Relaxed crystal structures

V72MnGe23N24 (Fmm2), relaxed in r2SCAN:
{"group": "Fmm2", "cell": {"a": 15.412, "b": 17.971, "c": 20.416}, "sites": [["V", "4a", 0, 0, 0], ["V", "4a", 0, 0, 0.4974], ["V", "8b", 0.25, 0.25, 0.2126], ["V", "8c", 0, 0.0831, 0.2275], ["V", "8c", 0, 0.0848, 0.728], ["V", "8c", 0, 0.1659, 0.4795], ["V", "8c", 0, 0.1664, 0.9787], ["V", "8c", 0, 0.2479, 0.2514], ["V", "8d", 0.1005, 0, 0.1503], ["V", "8d", 0.1011, 0, 0.6499], ["V", "8d", 0.1469, 0, 0.2763], ["V", "8d", 0.1487, 0, 0.7762], ["V", "8d", 0.2491, 0, 0.9617], ["V", "16e", 0.0996, 0.2484, 0.3996], ["V", "16e", 0.1016, 0.0805, 0.9065], ["V", "16e", 0.1019, 0.1701, 0.6564], ["V", "16e", 0.1026, 0.1703, 0.1566], ["V", "16e", 0.1045, 0.079, 0.4076], ["V", "16e", 0.1482, 0.0863, 0.0327], ["V", "16e", 0.1481, 0.1638, 0.7831], ["V", "16e", 0.1486, 0.0864, 0.5343], ["V", "16e", 0.1488, 0.1634, 0.2831], ["V", "16e", 0.1489, 0.2498, 0.0256], ["V", "16e", 0.2493, 0.0849, 0.6905], ["V", "16e", 0.2496, 0.1658, 0.9418], ["Mn", "4a", 0, 0, 0.3354], ["Ge", "4a", 0, 0, 0.8338], ["Ge", "8b", 0.25, 0.25, 0.3441], ["Ge", "8c", 0, 0.0901, 0.5896], ["Ge", "8c", 0, 0.0912, 0.0897], ["Ge", "8c", 0, 0.1516, 0.3392], ["Ge", "8c", 0, 0.1596, 0.8396], ["Ge", "8c", 0, 0.2497, 0.0838], ["Ge", "8d", 0.2491, 0, 0.0939], ["Ge", "16e", 0.2495, 0.0756, 0.8489], ["Ge", "16e", 0.2499, 0.1751, 0.5989], ["N", "8d", 0.1207, 0, 0.9717], ["N", "8d", 0.1228, 0, 0.4729], ["N", "16e", 0.1209, 0.2499, 0.7221], ["N", "16e", 0.1274, 0.0839, 0.7154], ["N", "16e", 0.1274, 0.1662, 0.4657], ["N", "16e", 0.1267, 0.1669, 0.965], ["N", "16e", 0.1279, 0.0835, 0.2152]]}

V3GeN (Amm2), no spin, relaxed in r2SCAN:
{"group": "Amm2", "cell": {"a": 7.682, "b": 9.008, "c": 10.187}, "sites": [["V", "2a", 0, 0, 0], ["V", "2b", 0.5, 0, 0.0757], ["V", "4c", 0.201, 0, 0.7004], ["V", "4c", 0.2984, 0, 0.4497], ["V", "4d", 0, 0.1686, 0.5444], ["V", "4e", 0.5, 0.1694, 0.6189], ["V", "8f", 0.2042, 0.1598, 0.1872], ["V", "8f", 0.2967, 0.1727, 0.9348], ["Ge", "2a", 0, 0, 0.3336], ["Ge", "2b", 0.5, 0, 0.8131], ["Ge", "4d", 0, 0.1825, 0.8211], ["Ge", "4e", 0.5, 0.1505, 0.303], ["N", "4c", 0.2426, 0, 0.0566], ["N", "8f", 0.2545, 0.1676, 0.5701]]}

V72MnGe23N24 (Fmm2), relaxed in PBEsol:
{"group": "Fmm2", "cell": {"a": 15.341, "b": 17.775, "c": 20.263}, "sites": [["V", "4a", 0, 0, 0], ["V", "4a", 0, 0, 0.4973], ["V", "8b", 0.25, 0.25, 0.2123], ["V", "8c", 0, 0.082, 0.2303], ["V", "8c", 0, 0.0844, 0.7302], ["V", "8c", 0, 0.1662, 0.4817], ["V", "8c", 0, 0.1663, 0.9799], ["V", "8c", 0, 0.2477, 0.2516], ["V", "8d", 0.102, 0, 0.152], ["V", "8d", 0.1019, 0, 0.6517], ["V", "8d", 0.1402, 0, 0.2802], ["V", "8d", 0.1467, 0, 0.777], ["V", "8d", 0.249, 0, 0.9612], ["V", "16e", 0.1002, 0.2478, 0.401], ["V", "16e", 0.1023, 0.0804, 0.9073], ["V", "16e", 0.102, 0.1706, 0.6574], ["V", "16e", 0.1032, 0.1697, 0.1579], ["V", "16e", 0.1049, 0.0774, 0.4073], ["V", "16e", 0.1473, 0.0867, 0.033], ["V", "16e", 0.1472, 0.0866, 0.5342], ["V", "16e", 0.1473, 0.1635, 0.7838], ["V", "16e", 0.148, 0.1633, 0.2838], ["V", "16e", 0.1484, 0.2499, 0.027], ["V", "16e", 0.2496, 0.084, 0.6935], ["V", "16e", 0.2498, 0.1655, 0.9423], ["Mn", "4a", 0, 0, 0.3409], ["Ge", "4a", 0, 0, 0.8353], ["Ge", "8b", 0.25, 0.25, 0.3442], ["Ge", "8c", 0, 0.0897, 0.591], ["Ge", "8c", 0, 0.0907, 0.0914], ["Ge", "8c", 0, 0.1504, 0.3405], ["Ge", "8c", 0, 0.1604, 0.8413], ["Ge", "8c", 0, 0.2491, 0.0852], ["Ge", "8d", 0.2495, 0, 0.0942], ["Ge", "16e", 0.2493, 0.0755, 0.8483], ["Ge", "16e", 0.2499, 0.174, 0.0997], ["N", "8d", 0.1217, 0, 0.9728], ["N", "8d", 0.1238, 0, 0.474], ["N", "16e", 0.1219, 0.2499, 0.2234], ["N", "16e", 0.1263, 0.0841, 0.7161], ["N", "16e", 0.1264, 0.1671, 0.9655], ["N", "16e", 0.1271, 0.083, 0.217], ["N", "16e", 0.1267, 0.1659, 0.4661]]}

V72ZnGe23N24 (Fmm2), relaxed in r2SCAN:
{"group": "Fmm2", "cell": {"a": 15.392, "b": 17.994, "c": 20.401}, "sites": [["V", "4a", 0, 0, 0], ["V", "4a", 0, 0, 0.4977], ["V", "8b", 0.25, 0.25, 0.2126], ["V", "8c", 0, 0.084, 0.2273], ["V", "8c", 0, 0.0848, 0.7268], ["V", "8c", 0, 0.1658, 0.4787], ["V", "8c", 0, 0.1658, 0.9784], ["V", "8c", 0, 0.2487, 0.251], ["V", "8d", 0.1004, 0, 0.15], ["V", "8d", 0.101, 0, 0.6497], ["V", "8d", 0.15, 0, 0.7756], ["V", "8d", 0.1518, 0, 0.2753], ["V", "8d", 0.2495, 0, 0.9614], ["V", "16e", 0.0999, 0.2493, 0.3995], ["V", "16e", 0.1016, 0.0801, 0.9065], ["V", "16e", 0.1021, 0.1701, 0.1565], ["V", "16e", 0.1018, 0.1702, 0.6562], ["V", "16e", 0.1042, 0.08, 0.4071], ["V", "16e", 0.1483, 0.0863, 0.0328], ["V", "16e", 0.1485, 0.1634, 0.2827], ["V", "16e", 0.1481, 0.1638, 0.7824], ["V", "16e", 0.1486, 0.0864, 0.5333], ["V", "16e", 0.1486, 0.2499, 0.5252], ["V", "16e", 0.2498, 0.0852, 0.6895], ["V", "16e", 0.2496, 0.1659, 0.9415], ["Zn", "4a", 0, 0, 0.3335], ["Ge", "4a", 0, 0, 0.8331], ["Ge", "8b", 0.25, 0.25, 0.3437], ["Ge", "8c", 0, 0.0904, 0.5893], ["Ge", "8c", 0, 0.0911, 0.0896], ["Ge", "8c", 0, 0.1548, 0.3396], ["Ge", "8c", 0, 0.1588, 0.839], ["Ge", "8c", 0, 0.2499, 0.0834], ["Ge", "8d", 0.2496, 0, 0.0934], ["Ge", "16e", 0.2494, 0.0761, 0.849], ["Ge", "16e", 0.25, 0.1753, 0.0982], ["N", "8d", 0.1209, 0, 0.9717], ["N", "8d", 0.1221, 0, 0.4719], ["N", "16e", 0.121, 0.25, 0.2218], ["N", "16e", 0.1272, 0.1662, 0.465], ["N", "16e", 0.1269, 0.1665, 0.9648], ["N", "16e", 0.1278, 0.0835, 0.215], ["N", "16e", 0.1277, 0.0839, 0.7149]]}

V72CrGe23N24 (Fmm2), relaxed in r2SCAN:
{"group": "Fmm2", "cell": {"a": 15.418, "b": 17.955, "c": 20.429}, "sites": [["V", "4a", 0, 0, 0], ["V", "4a", 0, 0, 0.4969], ["V", "8b", 0.25, 0.25, 0.2125], ["V", "8c", 0, 0.0824, 0.2273], ["V", "8c", 0, 0.0848, 0.7279], ["V", "8c", 0, 0.166, 0.4794], ["V", "8c", 0, 0.1664, 0.9787], ["V", "8c", 0, 0.2477, 0.2515], ["V", "8d", 0.1007, 0, 0.1499], ["V", "8d", 0.1012, 0, 0.6499], ["V", "8d", 0.1442, 0, 0.2772], ["V", "8d", 0.1479, 0, 0.7764], ["V", "8d", 0.2489, 0, 0.9614], ["V", "16e", 0.0995, 0.248, 0.3994], ["V", "16e", 0.1016, 0.0806, 0.9064], ["V", "16e", 0.1017, 0.1702, 0.6563], ["V", "16e", 0.1029, 0.1701, 0.1564], ["V", "16e", 0.1044, 0.0787, 0.4076], ["V", "16e", 0.1482, 0.0863, 0.0326], ["V", "16e", 0.1483, 0.0864, 0.5344], ["V", "16e", 0.148, 0.1638, 0.7831], ["V", "16e", 0.1491, 0.1633, 0.283], ["V", "16e", 0.1491, 0.2497, 0.0255], ["V", "16e", 0.2494, 0.0848, 0.6904], ["V", "16e", 0.2496, 0.1658, 0.9416], ["Cr", "4a", 0, 0, 0.3371], ["Ge", "4a", 0, 0, 0.8338], ["Ge", "8b", 0.25, 0.25, 0.344], ["Ge", "8c", 0, 0.0901, 0.5894], ["Ge", "8c", 0, 0.0912, 0.0897], ["Ge", "8c", 0, 0.1505, 0.3388], ["Ge", "8c", 0, 0.1599, 0.8395], ["Ge", "8c", 0, 0.2496, 0.0837], ["Ge", "8d", 0.2492, 0, 0.0937], ["Ge", "16e", 0.2495, 0.0754, 0.8486], ["Ge", "16e", 0.2498, 0.1751, 0.5989], ["N", "8d", 0.1205, 0, 0.9715], ["N", "8d", 0.1233, 0, 0.473], ["N", "16e", 0.1208, 0.2499, 0.722], ["N", "16e", 0.1274, 0.084, 0.7153], ["N", "16e", 0.1274, 0.1663, 0.4658], ["N", "16e", 0.1267, 0.1669, 0.9649], ["N", "16e", 0.128, 0.0832, 0.2153]]}

V72Ge23AsN24 (Fmm2), relaxed in r2SCAN:
{"group": "Fmm2", "cell": {"a": 15.368, "b": 18.034, "c": 20.401}, "sites": [["V", "4a", 0, 0, 0], ["V", "4a", 0, 0, 0.4996], ["V", "8b", 0.25, 0.25, 0.211], ["V", "8c", 0, 0.0838, 0.2272], ["V", "8c", 0, 0.0845, 0.7275], ["V", "8c", 0, 0.1657, 0.4769], ["V", "8c", 0, 0.1661, 0.977], ["V", "8c", 0, 0.249, 0.2486], ["V", "8d", 0.1005, 0, 0.149], ["V", "8d", 0.1007, 0, 0.6487], ["V", "8d", 0.1483, 0, 0.7751], ["V", "8d", 0.1488, 0, 0.2746], ["V", "8d", 0.2496, 0, 0.9611], ["V", "16e", 0.1008, 0.0802, 0.905], ["V", "16e", 0.101, 0.2493, 0.399], ["V", "16e", 0.1024, 0.0798, 0.4058], ["V", "16e", 0.1022, 0.1701, 0.1554], ["V", "16e", 0.1021, 0.1701, 0.6555], ["V", "16e", 0.1482, 0.0863, 0.0314], ["V", "16e", 0.1485, 0.0864, 0.5321], ["V", "16e", 0.1484, 0.1638, 0.7817], ["V", "16e", 0.1487, 0.1634, 0.2818], ["V", "16e", 0.1492, 0.25, 0.0243], ["V", "16e", 0.2497, 0.0848, 0.6892], ["V", "16e", 0.2498, 0.1654, 0.9395], ["Ge", "4a", 0, 0, 0.3329], ["Ge", "8b", 0.25, 0.25, 0.3425], ["Ge", "8c", 0, 0.0914, 0.5887], ["Ge", "8c", 0, 0.0915, 0.0885], ["Ge", "8c", 0, 0.1583, 0.3385], ["Ge", "8c", 0, 0.1613, 0.8383], ["Ge", "8c", 0, 0.2499, 0.5823], ["Ge", "8d", 0.2496, 0, 0.0925], ["Ge", "16e", 0.2498, 0.0753, 0.8478], ["Ge", "16e", 0.25, 0.1749, 0.0975], ["As", "4a", 0, 0, 0.8325], ["N", "8d", 0.1205, 0, 0.9705], ["N", "8d", 0.1214, 0, 0.4711], ["N", "16e", 0.1213, 0.2499, 0.2208], ["N", "16e", 0.1275, 0.0837, 0.2139], ["N", "16e", 0.1274, 0.0839, 0.7142], ["N", "16e", 0.1272, 0.1663, 0.9638], ["N", "16e", 0.1276, 0.166, 0.4643]]}

V72Ge23AsN24 (Fmm2), no spin, relaxed in r2SCAN:
{"group": "Fmm2", "cell": {"a": 15.352, "b": 18.028, "c": 20.379}, "sites": [["V", "8d", 0.2502, 0, 0], ["V", "8b", 0.25, 0.25, 0.25], ["V", "4a", 0, 0, 0.0378], ["V", "4a", 0, 0, 0.5381], ["V", "8c", 0, 0.2501, 0.2877], ["V", "8d", 0.1484, 0, 0.3508], ["V", "8d", 0.1498, 0, 0.8503], ["V", "16e", 0.1495, 0.2501, 0.6004], ["V", "8d", 0.1006, 0, 0.2252], ["V", "8d", 0.1007, 0, 0.7251], ["V", "16e", 0.1008, 0.2504, 0.4752], ["V", "16e", 0.2497, 0.0843, 0.2727], ["V", "16e", 0.2499, 0.1656, 0.5223], ["V", "8c", 0, 0.085, 0.3106], ["V", "8c", 0, 0.0846, 0.8097], ["V", "8c", 0, 0.1653, 0.5599], ["V", "8c", 0, 0.1652, 0.0598], ["V", "16e", 0.148, 0.0797, 0.0938], ["V", "16e", 0.1479, 0.0799, 0.5934], ["V", "16e", 0.1479, 0.1704, 0.3438], ["V", "16e", 0.1482, 0.17, 0.8437], ["V", "16e", 0.1009, 0.087, 0.4675], ["V", "16e", 0.1019, 0.0862, 0.9676], ["V", "16e", 0.1017, 0.1636, 0.7176], ["V", "16e", 0.1017, 0.1636, 0.2177], ["Ge", "8d", 0.2501, 0, 0.1671], ["Ge", "8b", 0.25, 0.25, 0.4171], ["As", "4a", 0, 0, 0.4072], ["Ge", "4a", 0, 0, 0.9068], ["Ge", "8c", 0, 0.2501, 0.6568], ["Ge", "16e", 0.2497, 0.0912, 0.4107], ["Ge", "16e", 0.2499, 0.1586, 0.6608], ["Ge", "8c", 0, 0.0751, 0.1517], ["Ge", "8c", 0, 0.0751, 0.6517], ["Ge", "8c", 0, 0.1767, 0.4014], ["Ge", "8c", 0, 0.1743, 0.9017], ["N", "8d", 0.1289, 0, 0.0285], ["N", "8d", 0.1286, 0, 0.5282], ["N", "16e", 0.1288, 0.2501, 0.2784], ["N", "16e", 0.1224, 0.0838, 0.2855], ["N", "16e", 0.1228, 0.0838, 0.7852], ["N", "16e", 0.1227, 0.1665, 0.5353], ["N", "16e", 0.1228, 0.166, 0.0354]]}

V72CuGe23N24 (Fmm2), relaxed in r2SCAN:
{"group": "Fmm2", "cell": {"a": 15.392, "b": 17.996, "c": 20.366}, "sites": [["V", "4a", 0, 0, 0], ["V", "4a", 0, 0, 0.4969], ["V", "8b", 0.25, 0.25, 0.2125], ["V", "8c", 0, 0.0829, 0.2296], ["V", "8c", 0, 0.0847, 0.7268], ["V", "8c", 0, 0.1658, 0.4791], ["V", "8c", 0, 0.1659, 0.9786], ["V", "8c", 0, 0.2486, 0.2512], ["V", "8d", 0.1001, 0, 0.1509], ["V", "8d", 0.1011, 0, 0.6497], ["V", "8d", 0.1498, 0, 0.7757], ["V", "8d", 0.1507, 0, 0.2763], ["V", "8d", 0.2495, 0, 0.9611], ["V", "16e", 0.0996, 0.2491, 0.3995], ["V", "16e", 0.1015, 0.0802, 0.9066], ["V", "16e", 0.1018, 0.17, 0.1568], ["V", "16e", 0.1019, 0.1702, 0.6561], ["V", "16e", 0.1045, 0.0794, 0.4063], ["V", "16e", 0.1482, 0.0864, 0.033], ["V", "16e", 0.1481, 0.1639, 0.7825], ["V", "16e", 0.1484, 0.2498, 0.5254], ["V", "16e", 0.1486, 0.0862, 0.5332], ["V", "16e", 0.1485, 0.1636, 0.283], ["V", "16e", 0.25, 0.0851, 0.1901], ["V", "16e", 0.2497, 0.1658, 0.9417], ["Cu", "4a", 0, 0, 0.3344], ["Ge", "4a", 0, 0, 0.8332], ["Ge", "8b", 0.25, 0.25, 0.3439], ["Ge", "8c", 0, 0.09, 0.5892], ["Ge", "8c", 0, 0.091, 0.0899], ["Ge", "8c", 0, 0.154, 0.3398], ["Ge", "8c", 0, 0.1589, 0.8391], ["Ge", "8c", 0, 0.2498, 0.0836], ["Ge", "8d", 0.2493, 0, 0.0936], ["Ge", "16e", 0.249, 0.0763, 0.8488], ["Ge", "16e", 0.2498, 0.1752, 0.0983], ["N", "8d", 0.121, 0, 0.9717], ["N", "8d", 0.1222, 0, 0.4717], ["N", "16e", 0.1211, 0.2498, 0.7218], ["N", "16e", 0.1269, 0.1658, 0.4648], ["N", "16e", 0.1268, 0.1666, 0.9649], ["N", "16e", 0.1275, 0.0836, 0.2156], ["N", "16e", 0.1277, 0.0839, 0.7149]]}

V72AlGe23N24 (Fmm2), relaxed in r2SCAN:
{"group": "Fmm2", "cell": {"a": 15.398, "b": 17.974, "c": 20.442}, "sites": [["V", "4a", 0, 0, 0], ["V", "4a", 0, 0, 0.4981], ["V", "8b", 0.25, 0.25, 0.2125], ["V", "8c", 0, 0.0838, 0.2261], ["V", "8c", 0, 0.0846, 0.7273], ["V", "8c", 0, 0.1657, 0.4784], ["V", "8c", 0, 0.166, 0.9779], ["V", "8c", 0, 0.2486, 0.251], ["V", "8d", 0.1006, 0, 0.1492], ["V", "8d", 0.1009, 0, 0.6496], ["V", "8d", 0.1496, 0, 0.7755], ["V", "8d", 0.1506, 0, 0.2745], ["V", "8d", 0.2494, 0, 0.9617], ["V", "16e", 0.1, 0.2491, 0.3993], ["V", "16e", 0.1018, 0.0801, 0.9063], ["V", "16e", 0.1024, 0.1702, 0.1562], ["V", "16e", 0.1018, 0.1703, 0.6563], ["V", "16e", 0.104, 0.0801, 0.4076], ["V", "16e", 0.1483, 0.0864, 0.0326], ["V", "16e", 0.1485, 0.0866, 0.5336], ["V", "16e", 0.1483, 0.163, 0.2826], ["V", "16e", 0.1481, 0.1638, 0.7826], ["V", "16e", 0.1489, 0.2499, 0.0251], ["V", "16e", 0.2495, 0.0851, 0.6894], ["V", "16e", 0.2496, 0.1658, 0.9409], ["Al", "4a", 0, 0, 0.3342], ["Ge", "4a", 0, 0, 0.8331], ["Ge", "8b", 0.25, 0.25, 0.3434], ["Ge", "8c", 0, 0.0914, 0.0892], ["Ge", "8c", 0, 0.0907, 0.5893], ["Ge", "8c", 0, 0.1545, 0.3393], ["Ge", "8c", 0, 0.159, 0.8391], ["Ge", "8c", 0, 0.2498, 0.0831], ["Ge", "8d", 0.2497, 0, 0.0932], ["Ge", "16e", 0.2498, 0.0755, 0.8489], ["Ge", "16e", 0.2499, 0.1754, 0.5984], ["N", "8d", 0.1207, 0, 0.9715], ["N", "8d", 0.1222, 0, 0.4724], ["N", "16e", 0.1209, 0.2499, 0.2218], ["N", "16e", 0.1275, 0.1665, 0.4653], ["N", "16e", 0.127, 0.1666, 0.9646], ["N", "16e", 0.1279, 0.0833, 0.2144], ["N", "16e", 0.1276, 0.0839, 0.7149]]}

LiV72Ge23N24 (Fmm2), relaxed in r2SCAN:
{"group": "Fmm2", "cell": {"a": 15.398, "b": 17.988, "c": 20.39}, "sites": [["Li", "4a", 0, 0, 0], ["V", "4a", 0, 0, 0.161], ["V", "4a", 0, 0, 0.6653], ["V", "8b", 0.25, 0.25, 0.3779], ["V", "8c", 0, 0.0844, 0.3928], ["V", "8c", 0, 0.0845, 0.8913], ["V", "8c", 0, 0.1658, 0.1449], ["V", "8c", 0, 0.1658, 0.6434], ["V", "8c", 0, 0.2478, 0.9166], ["V", "8d", 0.1001, 0, 0.8151], ["V", "8d", 0.1013, 0, 0.3156], ["V", "8d", 0.1495, 0, 0.4409], ["V", "8d", 0.1535, 0, 0.9399], ["V", "8d", 0.2494, 0, 0.6265], ["V", "16e", 0.0994, 0.2487, 0.0647], ["V", "16e", 0.1014, 0.0802, 0.572], ["V", "16e", 0.1014, 0.1705, 0.3213], ["V", "16e", 0.1024, 0.1699, 0.8219], ["V", "16e", 0.1056, 0.0802, 0.0722], ["V", "16e", 0.1485, 0.0861, 0.1988], ["V", "16e", 0.1482, 0.0865, 0.6979], ["V", "16e", 0.1482, 0.163, 0.9479], ["V", "16e", 0.148, 0.164, 0.4477], ["V", "16e", 0.1484, 0.2497, 0.1904], ["V", "16e", 0.2494, 0.0854, 0.3546], ["V", "16e", 0.2495, 0.166, 0.6072], ["Ge", "4a", 0, 0, 0.4989], ["Ge", "8b", 0.25, 0.25, 0.009], ["Ge", "8c", 0, 0.0894, 0.2544], ["Ge", "8c", 0, 0.0913, 0.7549], ["Ge", "8c", 0, 0.1519, 0.0047], ["Ge", "8c", 0, 0.1593, 0.5044], ["Ge", "8c", 0, 0.2495, 0.7487], ["Ge", "8d", 0.2495, 0, 0.7586], ["Ge", "16e", 0.2487, 0.0763, 0.5143], ["Ge", "16e", 0.2497, 0.1753, 0.7633], ["N", "8d", 0.121, 0, 0.637], ["N", "8d", 0.1224, 0, 0.1368], ["N", "16e", 0.1211, 0.2499, 0.8871], ["N", "16e", 0.1274, 0.0842, 0.3803], ["N", "16e", 0.1271, 0.1658, 0.1302], ["N", "16e", 0.1266, 0.1668, 0.63], ["N", "16e", 0.1283, 0.0833, 0.8801]]}

V72SnGe23N24 (Fmm2), relaxed in r2SCAN:
{"group": "Fmm2", "cell": {"a": 15.403, "b": 18.019, "c": 20.484}, "sites": [["V", "4a", 0, 0, 0], ["V", "4a", 0, 0, 0.5001], ["V", "8b", 0.25, 0.25, 0.2127], ["V", "8c", 0, 0.0841, 0.2276], ["V", "8c", 0, 0.0877, 0.7215], ["V", "8c", 0, 0.1658, 0.4781], ["V", "8c", 0, 0.1663, 0.9786], ["V", "8c", 0, 0.2492, 0.7501], ["V", "8d", 0.1005, 0, 0.1499], ["V", "8d", 0.101, 0, 0.6483], ["V", "8d", 0.1496, 0, 0.2751], ["V", "8d", 0.1573, 0, 0.7725], ["V", "8d", 0.2499, 0, 0.4618], ["V", "16e", 0.1013, 0.1704, 0.1564], ["V", "16e", 0.1006, 0.2499, 0.3997], ["V", "16e", 0.1018, 0.0799, 0.4068], ["V", "16e", 0.1032, 0.1704, 0.6557], ["V", "16e", 0.105, 0.0816, 0.9084], ["V", "16e", 0.1484, 0.0866, 0.0336], ["V", "16e", 0.1481, 0.1637, 0.2823], ["V", "16e", 0.1488, 0.0864, 0.5326], ["V", "16e", 0.1487, 0.1633, 0.7819], ["V", "16e", 0.1488, 0.2498, 0.5252], ["V", "16e", 0.2491, 0.0853, 0.1884], ["V", "16e", 0.2498, 0.166, 0.4412], ["Sn", "4a", 0, 0, 0.8312], ["Ge", "4a", 0, 0, 0.3336], ["Ge", "8b", 0.25, 0.25, 0.3434], ["Ge", "8c", 0, 0.0912, 0.0894], ["Ge", "8c", 0, 0.0914, 0.5891], ["Ge", "8c", 0, 0.1581, 0.8394], ["Ge", "8c", 0, 0.1587, 0.339], ["Ge", "8c", 0, 0.2498, 0.5831], ["Ge", "8d", 0.2496, 0, 0.0929], ["Ge", "16e", 0.249, 0.076, 0.3493], ["Ge", "16e", 0.2496, 0.1756, 0.0981], ["N", "8d", 0.121, 0, 0.4718], ["N", "8d", 0.1214, 0, 0.9724], ["N", "16e", 0.1211, 0.2498, 0.7215], ["N", "16e", 0.1274, 0.0839, 0.2148], ["N", "16e", 0.127, 0.1663, 0.4648], ["N", "16e", 0.1276, 0.1672, 0.9657], ["N", "16e", 0.1288, 0.0838, 0.7139]]}
